Relaxed surfaces of Gd6Zn23 (Fm-3m)

Miller indices refer to the conventional cell with roughly a = 12.6 Å. A slab's termination, or an adsorbate's site, needn't be the most stable one. Unless it was free, the lattice is the bulk crystal's, which may come from another functional.

A (110) slab (18 Gd and 69 Zn atoms), relaxed in PBEsol with the first 29 atoms held:
87
Lattice="8.8558 0 0 0 12.524 0 0 0 27.2944" pbc="T T F"
Zn 0 0 12.118
Zn 4.428 0 12.118
Zn 2.178 1.54 12.118
Zn 6.678 1.54 12.118
Gd 0 3.656 12.118
Zn 3.059 4.099 12.118
Zn 5.797 4.099 12.118
Zn 4.428 6.262 12.118
Zn 3.059 8.425 12.118
Zn 5.797 8.425 12.118
Gd 0 8.868 12.118
Zn 2.178 10.984 12.118
Zn 6.678 10.984 12.118
Zn 4.428 2.163 13.487
Zn 4.428 10.361 13.487
Gd 1.843 6.262 13.961
Gd 7.013 6.262 13.961
Zn 0 1.54 14.295
Zn 2.214 3.131 14.332
Zn 6.642 3.131 14.332
Zn 2.214 9.393 14.332
Zn 6.642 9.393 14.332
Zn 0 10.984 14.295
Zn 4.428 4.722 14.368
Zn 4.428 7.802 14.368
Gd 2.585 0 14.703
Gd 6.271 0 14.703
Zn 0 4.099 15.177
Zn 0 8.425 15.177
Zn 8.854 0 7.64
Zn 1.355 2.239 7.625
Zn 7.506 2.25 7.621
Zn 1.349 10.274 7.621
Zn 7.5 10.284 7.626
Gd 4.427 2.742 7.671
Zn 2.225 4.795 7.671
Zn 6.628 4.793 7.665
Zn 2.225 7.732 7.663
Zn 6.627 7.728 7.672
Gd 4.427 9.78 7.671
Zn 4.426 6.261 7.808
Zn -0.001 6.262 7.883
Zn 0.002 4.086 9.076
Zn 8.852 8.438 9.077
Gd 6.298 0.004 9.462
Gd 2.557 12.52 9.46
Zn 2.225 3.111 9.899
Zn 6.632 3.113 9.899
Zn 4.427 4.71 9.92
Zn 4.428 7.814 9.921
Zn 2.223 9.412 9.899
Zn 6.629 9.412 9.899
Zn 0.002 1.529 9.978
Zn 8.852 10.995 9.978
Gd 1.855 6.266 10.299
Gd 7 6.258 10.301
Zn 4.428 2.118 10.694
Zn 4.427 10.406 10.694
Zn 0 0 16.533
Zn 1.358 2.146 16.549
Zn 7.506 2.149 16.548
Zn 2.255 4.714 16.53
Zn 6.606 4.715 16.53
Zn 4.428 6.261 16.488
Zn 2.25 7.81 16.529
Zn 6.601 7.81 16.531
Zn 1.35 10.376 16.548
Zn 7.498 10.378 16.548
Gd 4.434 2.561 16.56
Zn 0 6.262 16.558
Gd 4.422 9.963 16.56
Zn 0.002 4.151 17.993
Zn 8.854 8.373 17.992
Gd 6.363 0.002 18.481
Gd 2.491 12.523 18.484
Zn 4.426 4.749 18.679
Zn 4.43 7.775 18.677
Zn 2.234 3.157 18.762
Zn 6.628 3.156 18.765
Zn 2.228 9.368 18.764
Zn 6.622 9.367 18.762
Zn 0.002 1.702 18.861
Zn 8.854 10.822 18.862
Gd 1.958 6.262 19.026
Gd 6.898 6.261 19.026
Zn 4.431 2.177 19.464
Zn 4.425 10.345 19.464

A (111) slab (24 Gd and 92 Zn atoms, net moment 0.3 μB), relaxed in PBEsol:
116
Lattice="8.8558 0 0 0 15.3387 0 0 0 29.8414" pbc="T T F"
Zn 6.679 1.263 7.908
Zn 2.352 8.849 7.901
Zn 8.829 12.85 7.926
Zn 0.005 0.011 8.759
Zn 5.734 3.373 8.843
Zn 1.378 10.978 8.83
Zn 4.389 1.016 8.862
Zn 3.117 3.327 8.931
Zn 4.459 7.675 8.924
Zn 0.023 8.687 8.864
Zn 7.521 10.959 8.885
Gd 0.011 2.952 9.145
Gd 7.036 6.183 9.119
Gd 1.938 6.205 9.174
Gd 4.441 10.595 9.185
Gd 2.54 13.865 9.186
Gd 6.35 13.903 9.21
Zn 2.161 1.246 10.268
Zn 4.481 5.197 10.278
Zn 6.624 8.898 10.269
Zn 6.745 1.25 10.558
Zn 2.318 8.904 10.573
Zn 0.019 12.852 10.575
Zn 4.447 2.55 11.218
Zn 6.65 3.854 11.233
Zn 0.011 10.227 11.211
Zn 2.224 3.842 11.278
Zn 0.013 5.122 11.325
Zn 0.006 7.676 11.266
Zn 2.223 11.498 11.267
Zn 6.642 11.494 11.287
Zn 4.433 12.779 11.339
Zn 4.424 15.335 11.265
Zn 0.052 0.014 11.414
Zn 4.474 7.665 11.498
Zn 6.666 6.393 12.141
Zn 8.826 2.558 12.151
Zn 2.202 6.438 12.182
Zn 4.394 10.213 12.194
Zn 2.181 14.033 12.188
Zn 6.683 14.076 12.207
Gd 2.541 1.479 13.338
Gd 4.42 4.729 13.338
Gd 6.255 1.507 13.446
Gd 6.967 9.144 13.379
Gd 1.806 9.18 13.488
Gd 8.842 12.322 13.482
Zn 1.376 4.318 13.649
Zn 7.468 4.331 13.641
Zn 4.412 14.378 13.647
Zn 8.835 6.718 13.675
Zn 3.046 11.991 13.676
Zn 5.799 11.975 13.677
Zn 8.83 15.32 14.016
Zn 4.398 7.688 14.058
Zn 8.842 2.554 14.895
Zn 2.192 6.39 14.921
Zn 6.621 6.394 14.922
Zn 4.414 10.231 14.949
Zn 2.194 14.068 14.92
Zn 6.621 14.056 14.923
Zn 8.834 5.097 15.785
Zn 4.409 12.803 15.827
Zn 1.354 0.801 16.168
Zn 7.458 0.801 16.165
Zn 4.407 6.067 16.167
Zn 3.024 8.461 16.2
Zn 5.789 8.459 16.195
Zn 8.836 13.744 16.195
Gd 4.398 0.462 16.361
Gd 6.24 3.616 16.355
Gd 1.831 11.289 16.395
Gd 2.543 3.628 16.461
Gd 8.832 8.056 16.504
Gd 6.972 11.294 16.506
Zn 2.243 14.049 17.648
Zn 6.599 14.088 17.643
Zn 8.817 2.571 17.651
Zn 6.622 6.348 17.677
Zn 2.228 6.389 17.682
Zn 4.391 10.227 17.691
Zn 0.052 5.118 18.346
Zn 4.482 12.769 18.43
Zn 8.843 0.003 18.504
Zn 4.421 7.658 18.519
Zn 2.202 1.287 18.556
Zn 6.641 1.287 18.577
Zn 4.435 2.556 18.632
Zn 4.424 5.105 18.575
Zn 2.21 8.929 18.608
Zn 6.636 8.938 18.566
Zn 0.015 10.235 18.625
Zn 8.844 12.788 18.578
Zn 6.74 3.889 19.271
Zn 2.312 11.547 19.286
Zn 4.424 15.27 19.269
Zn 2.182 3.865 19.566
Zn 0.013 7.584 19.563
Zn 6.578 11.521 19.571
Gd 6.931 14.241 20.64
Gd 8.852 2.183 20.663
Gd 2.556 6.578 20.698
Gd 6.315 6.591 20.692
Gd 4.42 9.827 20.694
Gd 1.884 14.233 20.652
Zn 8.838 5.105 20.918
Zn 7.537 9.455 20.909
Zn 3.081 1.823 20.958
Zn 5.79 1.798 21.015
Zn 4.431 4.093 20.977
Zn 1.295 9.405 20.996
Zn 8.802 11.765 20.977
Zn 4.396 12.77 21.086
Zn 6.753 3.933 21.941
Zn 2.231 11.519 21.932
Zn 4.379 15.265 21.921

A (210) slab (24 Gd and 92 Zn atoms, net moment 0.5 μB), relaxed in PBEsol with the first 39 atoms held:
116
Lattice="12.524 0 0 -6.262 14.0022 0 0 0 26.5357" pbc="T T F"
Gd 6.262 0.469 11.391
Zn 4.099 5.702 11.589
Zn 8.425 5.702 11.589
Zn -1.54 11.89 11.822
Zn 1.54 11.89 11.822
Zn -1.54 4.866 11.868
Zn 1.54 4.866 11.868
Gd 6.262 10.036 12.087
Zn -2.163 7.434 12.455
Zn 2.163 7.434 12.455
Zn 0 2.8 12.556
Gd 3.656 2.8 12.556
Gd 8.868 2.8 12.556
Zn -3.131 9.802 12.556
Zn 3.131 9.802 12.556
Zn -4.099 12.169 12.657
Zn 4.099 12.169 12.657
Gd 0 9.567 13.025
Zn 1.54 0.735 13.245
Zn 10.984 0.735 13.245
Zn 4.722 7.713 13.291
Zn 7.802 7.713 13.291
Zn -2.163 13.901 13.523
Zn 2.163 13.901 13.523
Gd 6.262 5.132 13.722
Zn 3.131 5.601 13.956
Zn 9.393 5.601 13.956
Zn 0 12.602 13.956
Zn 6.262 12.602 13.956
Gd 0 6.07 14.191
Zn -2.163 11.303 14.389
Zn 2.163 11.303 14.389
Zn -1.54 3.489 14.622
Zn 1.54 3.489 14.622
Zn 4.722 10.467 14.668
Zn 7.802 10.467 14.668
Gd 6.262 1.635 14.887
Zn -4.099 13.035 15.255
Zn 4.099 13.035 15.255
Zn -1.379 10.665 7.869
Zn 1.382 10.662 7.868
Zn 2.168 2.528 8.069
Zn 10.356 2.535 8.067
Gd -0.001 8.107 8.168
Zn -0.002 1.301 8.339
Zn -3.1 8.569 8.348
Zn 3.106 8.58 8.344
Zn 6.261 1.176 8.626
Gd 6.268 8.789 8.587
Zn 2.256 0.04 8.71
Zn 10.258 0.049 8.706
Zn -1.536 13.111 8.915
Zn 1.533 13.113 8.91
Zn 4.593 6.352 8.956
Zn 7.933 6.35 8.956
Gd 0.003 4.335 9.321
Zn 4.11 1.857 9.614
Zn 8.412 1.863 9.615
Zn 3.141 4.209 9.691
Zn 9.382 4.209 9.692
Zn -2.119 6.559 9.756
Zn 2.123 6.562 9.754
Gd -3.621 11.171 9.751
Gd 3.617 11.177 9.751
Zn 0.001 11.133 9.992
Gd 6.26 4.037 10.093
Zn -1.548 9.085 10.496
Zn 1.548 9.085 10.494
Zn 1.496 2.073 10.637
Zn 11.027 2.079 10.636
Zn 4.113 8.292 10.733
Zn 8.415 8.286 10.737
Gd 6.256 13.472 10.818
Zn 0.001 6.969 11.15
Zn -3.13 13.995 11.133
Zn 3.129 13.997 11.132
Zn 6.262 7.008 11.183
Zn 6.26 8.417 15.277
Zn 3.11 1.418 15.358
Zn 9.411 1.418 15.357
Zn 4.133 3.765 15.402
Zn 8.391 3.769 15.401
Gd -2.603 8.391 15.384
Gd 2.612 8.384 15.389
Gd -0.002 1.165 15.916
Zn 4.75 6.362 15.988
Zn 7.774 6.371 15.985
Zn -1.515 13.272 16.004
Zn 1.515 13.272 16.003
Zn -2.115 5.503 16.383
Zn 2.121 5.497 16.385
Gd 0.001 10.627 16.428
Zn 0.001 4.131 16.732
Zn 6.263 4.322 16.782
Zn -3.216 11.24 16.847
Zn 3.222 11.243 16.851
Gd 6.267 11.672 16.962
Zn 2.25 2.963 17.272
Zn 10.275 2.967 17.268
Zn 4.811 9.136 17.379
Zn 7.717 9.133 17.376
Zn 4.837 2.306 17.622
Zn 7.692 2.307 17.617
Gd 0.006 7.14 17.771
Zn 6.263 0.146 17.948
Zn 8.508 4.741 18.05
Gd 2.837 0.082 18.095
Gd 9.681 0.08 18.095
Zn 4.017 4.735 18.06
Zn 3.235 7.112 18.086
Zn 9.289 7.117 18.082
Zn -2.143 9.415 18.169
Zn 2.146 9.415 18.171
Gd 6.262 6.844 18.504
Zn -1.335 11.957 18.632
Zn 1.327 11.955 18.635

A (100) slab (12 Gd and 46 Zn atoms), relaxed in PBEsol with the first 24 atoms held:
58
Lattice="8.8558 0 0 0 8.8558 0 0 0 26.3642" pbc="T T F"
Zn 4.428 2.25 10.872
Zn 2.25 4.428 10.872
Zn 6.605 4.428 10.872
Zn 4.428 6.605 10.872
Zn 4.428 0 12.412
Gd 1.843 1.843 12.412
Gd 7.013 1.843 12.412
Zn 0 4.428 12.412
Zn 4.428 4.428 12.412
Gd 1.843 7.013 12.412
Gd 7.013 7.013 12.412
Zn 4.428 2.25 13.952
Zn 2.25 4.428 13.952
Zn 6.605 4.428 13.952
Zn 4.428 6.605 13.952
Zn 3.059 0 14.575
Zn 5.797 0 14.575
Zn 0 3.059 14.575
Zn 0 5.797 14.575
Gd 0 0 15.019
Zn 2.214 2.214 15.543
Zn 6.642 2.214 15.543
Zn 2.214 6.642 15.543
Zn 6.642 6.642 15.543
Zn 2.062 0 7.914
Zn 6.789 0 7.914
Zn 8.853 2.063 7.915
Zn 8.853 6.793 7.915
Zn 4.425 1.282 8.27
Zn 1.281 4.428 8.273
Zn 7.573 4.428 8.275
Zn 4.425 7.574 8.27
Gd 4.427 4.428 8.746
Zn 2.267 2.268 9.216
Zn 6.585 2.268 9.217
Zn 2.267 6.588 9.216
Zn 6.585 6.588 9.217
Gd 8.848 0 10.012
Zn 5.83 0 10.347
Zn 3.01 0 10.352
Zn 0 3.016 10.351
Zn 0 5.84 10.351
Gd 4.423 4.428 16.223
Zn 4.428 1.414 16.588
Zn 1.41 4.428 16.574
Zn 7.438 4.428 16.582
Zn 4.428 7.442 16.588
Zn 2.24 0 17.086
Zn 6.617 0 17.086
Zn 0.001 2.239 17.085
Zn 0.001 6.616 17.085
Zn 0 0 18.386
Gd 2.427 2.429 18.743
Gd 6.438 2.425 18.749
Gd 2.427 6.427 18.743
Gd 6.438 6.431 18.749
Zn 4.428 0 18.783
Zn 0.004 4.428 18.768

A (531) slab (30 Gd and 115 Zn atoms, net moment 0.3 μB), relaxed in PBEsol with the first 51 atoms held:
145
Lattice="15.3387 0 0 -2.5564 15.1241 0 0 0 25.8788" pbc="T T F"
Zn 2.556 3.827 10.98
Zn 6.412 6.227 11.126
Gd 12.354 8.787 11.129
Zn 12.782 13.849 11.091
Zn 14.081 6.291 11.16
Zn 11.016 0.071 11.482
Gd 6.177 0.61 11.483
Zn 5.155 3.464 11.646
Zn 4.322 10.112 11.558
Gd 13.846 1.261 11.838
Zn 3.835 5.834 11.924
Zn 11.504 5.834 11.924
Zn 10.226 13.396 11.924
Gd 9.162 10.406 12.01
Zn 2.514 8.203 12.202
Zn 3.347 1.555 12.289
Gd 1.492 11.058 12.364
Zn 11.992 11.596 12.366
Gd 10.654 2.88 12.719
Zn 1.257 5.441 12.722
Zn 8.927 5.377 12.687
Zn 7.669 12.942 12.757
Zn 0.975 2.758 12.944
Zn 5.113 7.841 12.868
Zn 1.278 0.216 12.982
Zn 8.948 0.216 12.982
Zn 0 7.778 12.982
Zn 7.669 7.778 12.982
Zn -0.975 12.799 13.021
Zn 10.226 7.716 13.097
Zn 7.669 2.614 13.208
Zn -1.257 10.116 13.243
Gd 4.685 12.676 13.246
Zn 6.412 10.18 13.277
Zn 3.347 3.96 13.599
Gd 13.846 4.499 13.6
Zn 11.992 14.001 13.675
Zn 12.824 7.353 13.763
Zn 5.113 2.161 14.041
Gd 6.177 5.15 13.955
Zn 3.835 9.723 14.041
Zn 11.504 9.723 14.041
Gd 1.492 14.295 14.127
Zn 10.184 12.092 14.318
Zn 11.016 5.444 14.406
Zn 6.879 0.361 14.483
Gd 9.162 14.947 14.481
Gd 2.985 6.769 14.836
Zn 1.257 9.266 14.804
Zn 8.927 9.33 14.839
Zn 2.556 1.707 14.874
Zn 8.911 13.076 7.783
Gd 9.097 2.702 7.895
Zn 10.101 5.485 7.855
Zn 1.199 13.331 7.982
Zn 11.986 3.902 8.117
Zn 2.323 0.32 8.178
Gd 1.294 3.092 8.233
Zn 0.675 9.007 8.185
Zn 6.381 12.809 8.394
Gd 8.019 10.288 8.486
Zn 7.638 5.176 8.577
Zn -1.315 12.908 8.613
Zn 7.643 0.029 8.728
Zn 5.149 0.145 8.653
Zn 14.273 4.967 8.707
Zn -1.563 10.208 8.667
Zn 6.478 7.541 8.767
Zn -1.269 7.579 8.772
Zn 7.611 15.098 8.849
Zn 15.237 0.104 8.87
Zn 13.842 2.308 8.877
Zn 5.109 9.85 8.947
Zn 6.416 2.43 9.037
Gd 4.743 4.872 9.036
Zn 10.177 14.894 9.199
Zn 0.835 11.304 9.334
Gd 11.268 11.995 9.32
Zn 12 6.272 9.351
Gd 3.662 12.464 9.613
Zn 3.829 2.01 9.671
Zn 2.582 9.498 9.749
Zn 11.424 1.995 9.794
Gd 1.463 6.472 9.826
Zn 10.137 4.308 10.211
Gd 9.157 7.174 10.218
Zn 4.303 7.671 10.191
Zn 8.42 12.811 10.265
Zn 8.903 1.562 10.622
Zn 1.283 1.442 10.66
Gd 0.512 14.084 10.699
Zn -0.014 3.915 10.844
Zn 12.77 3.929 10.823
Zn 0.014 9.014 10.772
Zn 6.057 13.977 10.843
Zn 7.637 3.881 10.911
Zn 6.701 8.931 10.92
Zn -1.272 11.424 10.888
Zn 6.382 11.446 10.886
Zn 8.912 4.088 15.045
Zn 8.656 6.622 15.043
Zn 7.668 11.713 14.983
Zn 9.279 1.587 15.089
Zn 1.282 4.16 15.066
Zn 0.008 11.648 15.122
Zn 2.553 11.67 15.076
Zn 12.79 11.71 15.063
Zn 0.001 6.548 15.187
Gd 14.839 1.486 15.257
Zn 6.429 14.026 15.331
Zn -1.289 14.131 15.293
Gd 6.18 8.357 15.747
Zn 11.036 7.888 15.785
Zn 5.202 11.153 15.917
Zn 6.821 2.71 15.976
Gd -1.434 9.066 16.136
Zn 12.787 6.044 16.233
Zn 3.936 13.59 16.171
Gd 11.711 3.093 16.316
Zn 11.508 13.539 16.279
Zn 5.148 0.721 16.598
Gd 3.982 3.585 16.585
Zn 14.535 4.186 16.632
Zn 3.34 9.343 16.572
Gd 10.595 10.685 16.942
Zn 8.93 13.115 16.917
Zn 10.287 5.709 17.022
Zn 2.608 0.38 17.098
Zn 7.731 0.517 17.14
Zn 1.5 13.312 17.097
Zn 10.274 0.395 17.228
Zn 12.843 0.357 17.24
Zn 1.315 7.998 17.217
Zn 8.816 8.042 17.2
Zn 7.712 10.441 17.218
Zn 1.579 5.372 17.31
Zn 1.065 10.625 17.262
Zn 1.201 2.686 17.413
Zn 9.003 2.753 17.444
Gd 7.398 5.314 17.427
Zn 3.395 11.656 17.71
Gd -1.293 12.552 17.733
Zn 0.107 0.252 17.792
Zn -0.641 6.539 17.775
Gd 6.25 12.865 18.028

A (511) slab (30 Gd and 115 Zn atoms, net moment 0.6 μB), relaxed in PBEsol with the first 53 atoms held:
145
Lattice="8.8558 0 0 -4.4279 23.008 0 0 0 27.4312" pbc="T T F"
Zn 4.428 8.479 11.622
Zn 3.059 10.814 11.634
Zn 5.797 10.814 11.634
Zn -2.178 20.032 11.582
Zn 2.178 20.032 11.582
Gd 1.843 3.478 11.807
Gd 7.013 3.478 11.807
Zn 4.428 18.545 11.809
Zn 0 22.128 12.175
Zn 0 5.965 12.51
Zn 4.428 5.965 12.51
Zn 0 13.758 12.467
Zn -2.214 17.469 12.51
Zn 2.214 17.469 12.51
Zn 4.428 21.18 12.554
Zn 4.428 12.81 12.846
Gd 1.843 8.452 13.214
Gd 7.013 8.452 13.214
Zn 0 16.393 13.212
Zn 3.059 1.116 13.386
Zn 5.797 1.116 13.386
Zn 4.428 3.451 13.399
Zn -2.25 14.906 13.439
Zn 2.25 14.906 13.439
Gd 0 19.457 13.618
Zn 4.428 10.226 13.716
Zn -2.214 21.73 13.716
Zn 2.214 21.73 13.716
Gd 0 0.995 13.813
Zn 2.25 5.546 13.992
Zn 6.605 5.546 13.992
Zn 4.428 17.001 14.032
Zn -3.059 19.336 14.045
Zn 3.059 19.336 14.045
Zn 0 4.059 14.219
Gd -1.843 11.999 14.217
Gd 1.843 11.999 14.217
Zn 4.428 7.641 14.585
Zn 2.214 2.983 14.921
Zn 6.642 2.983 14.921
Zn 0 14.487 14.921
Zn 4.428 14.487 14.921
Zn 0 22.279 14.877
Zn 0 6.694 14.964
Zn 4.428 21.332 15.257
Zn 4.428 1.906 15.622
Gd -1.843 16.974 15.624
Gd 1.843 16.974 15.624
Zn 2.178 0.419 15.849
Zn 6.678 0.419 15.849
Zn 3.059 9.637 15.797
Zn 5.797 9.637 15.797
Zn 4.428 11.972 15.81
Zn 4.422 12.07 7.794
Zn 6.777 0.24 7.945
Zn 4.419 4.006 7.923
Zn -0.004 19.034 8.2
Gd -2.554 14.324 8.398
Gd 2.529 14.312 8.393
Zn -4.216 22.28 8.458
Zn -1.289 6.999 8.607
Zn 1.286 6.993 8.6
Zn 1.959 20.777 8.615
Zn -1.975 20.875 8.63
Gd -0.006 2.461 8.737
Zn -0.004 9.376 8.739
Zn -0.018 16.266 8.784
Zn 2.262 4.679 8.932
Zn 6.605 4.687 8.932
Gd 4.423 6.939 8.972
Zn 2.112 11.347 9.008
Zn -2.124 11.36 9.016
Zn 5.804 2.245 9.115
Zn -0.044 22.893 9.112
Zn 3.05 2.191 9.168
Zn 4.425 10.036 9.397
Gd -2.522 17.993 9.373
Gd 2.511 17.973 9.376
Zn -0.012 13.564 9.712
Zn 0.001 5.136 10.029
Zn 2.231 8.905 10.036
Zn 6.619 8.91 10.035
Zn 4.416 20.343 9.997
Zn 4.425 12.669 10.245
Zn -0.016 20.468 10.327
Zn 4.438 4.352 10.56
Gd 2.584 22.9 10.74
Gd -2.545 22.909 10.789
Zn -0.004 7.879 10.932
Zn -1.37 15.601 10.938
Zn 1.363 15.599 10.935
Zn 2.285 6.389 11.038
Zn 6.565 6.387 11.037
Zn -0.006 17.898 11.006
Gd -0.004 10.957 11.218
Zn 4.453 1.718 11.282
Zn -2.203 13.215 11.299
Zn 2.196 13.212 11.292
Gd 4.427 15.499 11.3
Zn 2.265 7.245 16.143
Zn 6.591 7.242 16.139
Zn 4.455 18.735 16.149
Gd 4.424 4.964 16.2
Gd 0.002 9.492 16.186
Zn -0.009 2.517 16.424
Zn -2.299 14.072 16.393
Zn 2.287 14.07 16.391
Zn 1.399 4.808 16.483
Zn 7.445 4.805 16.49
Zn -0.002 12.544 16.506
Gd 1.883 20.55 16.651
Gd -1.84 20.555 16.685
Zn 4.442 16.097 16.866
Zn 4.411 22.972 17.105
Zn 4.416 0.109 17.43
Zn 2.26 11.576 17.361
Zn 6.591 11.578 17.357
Zn 0.007 15.308 17.399
Zn 0.001 6.697 17.466
Zn 4.429 7.858 17.54
Gd 6.328 2.44 18.091
Gd 2.517 2.46 18.072
Zn 4.428 10.438 18.072
Zn -3.027 18.197 18.302
Zn 3.072 18.252 18.262
Zn 4.391 20.556 18.315
Zn 2.252 9.183 18.391
Zn 6.607 9.187 18.391
Gd 4.423 13.526 18.455
Zn -2.241 15.759 18.497
Zn 2.267 15.771 18.502
Zn -0.012 4.093 18.614
Zn 0 11.091 18.732
Gd 0.019 18.001 18.692
Zn -1.289 13.443 18.826
Zn 1.289 13.455 18.831
Zn 2.458 22.567 18.817
Zn -2.468 22.663 18.822
Gd 2.327 6.217 19.048
Zn 0.202 21.194 18.978
Gd 6.533 6.218 19.05
Zn -0.004 1.38 19.238
Zn 0.003 8.46 19.203
Zn 4.434 16.442 19.51
Zn -2.077 20.196 19.486

A (531) slab (30 Gd and 115 Zn atoms, net moment 0.9 μB), relaxed in PBEsol with the first 57 atoms held:
145
Lattice="15.3387 0 0 -2.5564 15.1241 0 0 0 26.7724" pbc="T T F"
Zn 7.669 15.062 11.346
Zn 14.081 2.338 11.491
Zn 6.412 2.402 11.526
Gd 4.685 4.898 11.494
Zn 5.113 9.96 11.456
Zn 0.791 11.306 11.847
Gd 11.29 11.845 11.849
Zn 11.992 6.223 11.924
Zn 10.268 14.699 12.012
Gd 3.62 12.496 12.204
Zn 3.835 1.945 12.289
Zn 11.504 1.945 12.289
Zn 2.556 9.507 12.289
Gd 1.492 6.517 12.375
Zn 10.184 4.314 12.567
Gd 9.162 7.168 12.73
Zn 4.322 7.707 12.732
Zn 8.46 12.79 12.655
Zn 1.257 1.488 13.053
Zn 8.927 1.552 13.088
Zn 0 9.053 13.122
Gd 0.428 14.115 13.085
Zn 12.782 3.952 13.233
Zn 0 3.889 13.348
Zn 7.669 3.889 13.348
Zn -1.278 11.451 13.348
Zn 6.391 11.451 13.348
Zn 6.088 13.993 13.31
Zn 6.694 8.91 13.386
Zn 2.556 3.827 13.463
Zn 6.412 6.227 13.608
Zn 14.081 6.291 13.643
Gd 12.354 8.787 13.611
Zn 12.782 13.849 13.573
Zn 11.016 0.071 13.964
Gd 6.177 0.61 13.966
Zn 4.322 10.112 14.041
Zn 5.155 3.464 14.129
Gd 13.846 1.261 14.321
Zn 3.835 5.834 14.406
Zn 11.504 5.834 14.406
Zn 10.226 13.396 14.406
Gd 9.162 10.406 14.492
Zn 2.514 8.203 14.684
Zn 3.347 1.555 14.772
Gd 1.492 11.058 14.847
Zn 11.992 11.596 14.848
Gd 10.654 2.88 15.202
Zn 1.257 5.441 15.205
Zn 8.927 5.377 15.17
Zn 7.669 12.942 15.239
Zn 0.975 2.758 15.427
Zn 5.113 7.841 15.35
Zn 1.278 0.216 15.465
Zn 8.948 0.216 15.465
Zn 0 7.778 15.465
Zn 7.669 7.778 15.465
Zn 9.369 13.505 7.799
Zn 1.262 9.248 8.166
Zn 8.898 9.38 8.311
Zn 7.601 11.589 8.337
Gd 6.539 14.349 8.547
Gd 0.32 6.425 8.834
Zn -1.255 8.973 8.788
Zn 6.418 8.891 8.878
Zn 10.29 11.34 8.989
Zn 0.087 1.082 9.093
Zn 6.656 1.099 9.08
Zn 14.221 3.594 9.113
Zn 6.047 6.25 9.073
Zn 12.773 11.238 9.13
Zn 6.264 3.66 9.189
Zn 0.013 11.244 9.235
Zn 5.174 11.28 9.221
Zn 12.754 5.936 9.312
Zn 3.752 13.594 9.346
Zn 11.708 13.683 9.279
Gd 12.467 0.941 9.364
Zn 2.613 11.109 9.402
Gd 3.626 8.148 9.646
Zn 8.511 7.381 9.727
Zn 4.257 2.197 9.764
Gd 11.352 8.566 9.971
Gd 9.128 2.611 10.211
Zn 10.224 5.631 10.17
Zn 1.257 13.237 10.204
Zn 2.406 0.408 10.298
Zn 8.983 13.178 10.264
Zn 11.983 3.779 10.546
Gd 1.484 3.258 10.567
Zn 0.785 8.889 10.637
Zn -1.299 12.983 10.66
Zn 7.697 5.147 10.93
Gd 8.133 10.236 11.006
Zn 6.386 12.728 11.01
Zn 5.088 0.052 11.109
Zn 7.669 0.013 11.223
Zn 14.052 7.562 11.245
Zn -1.566 10.115 11.224
Zn 14.365 5.032 11.267
Zn 6.407 7.546 11.265
Zn 12.731 15.106 11.397
Zn 10.223 7.745 15.54
Zn -0.965 12.814 15.451
Zn -1.244 10.104 15.733
Zn 6.387 10.194 15.66
Gd 4.658 12.662 15.717
Zn 7.635 2.614 15.753
Gd 13.833 4.485 16.097
Zn 3.392 3.988 16.159
Zn 12.851 7.38 16.195
Zn 11.917 13.951 16.319
Zn 3.799 9.701 16.429
Zn 5.144 2.113 16.531
Gd 6.224 5.17 16.462
Zn 11.568 9.709 16.575
Gd 1.489 14.317 16.69
Zn 6.873 0.307 16.949
Zn 10.993 5.46 16.933
Zn 10.202 11.962 16.949
Gd 9.107 14.88 17.032
Gd 2.953 6.848 17.336
Zn 2.613 1.803 17.379
Zn 1.252 9.247 17.38
Zn 8.954 4.067 17.491
Zn 9.131 9.397 17.482
Zn 7.63 11.604 17.452
Zn 12.791 11.751 17.516
Zn 1.283 4.127 17.593
Zn 8.694 6.695 17.636
Zn 0.015 11.637 17.596
Zn 9.292 1.496 17.666
Zn 2.569 11.616 17.657
Zn 0.048 6.546 17.764
Zn -1.249 13.972 17.794
Gd 14.983 1.444 17.853
Zn 6.267 13.971 17.873
Gd 6.288 8.653 18.137
Zn 11.02 7.767 18.223
Zn 5.141 11.504 18.399
Gd -1.459 8.983 18.487
Gd 11.686 3.128 18.648
Zn 12.854 6.133 18.557
Zn 14.503 4.3 18.915
Zn 3.525 9.46 18.923
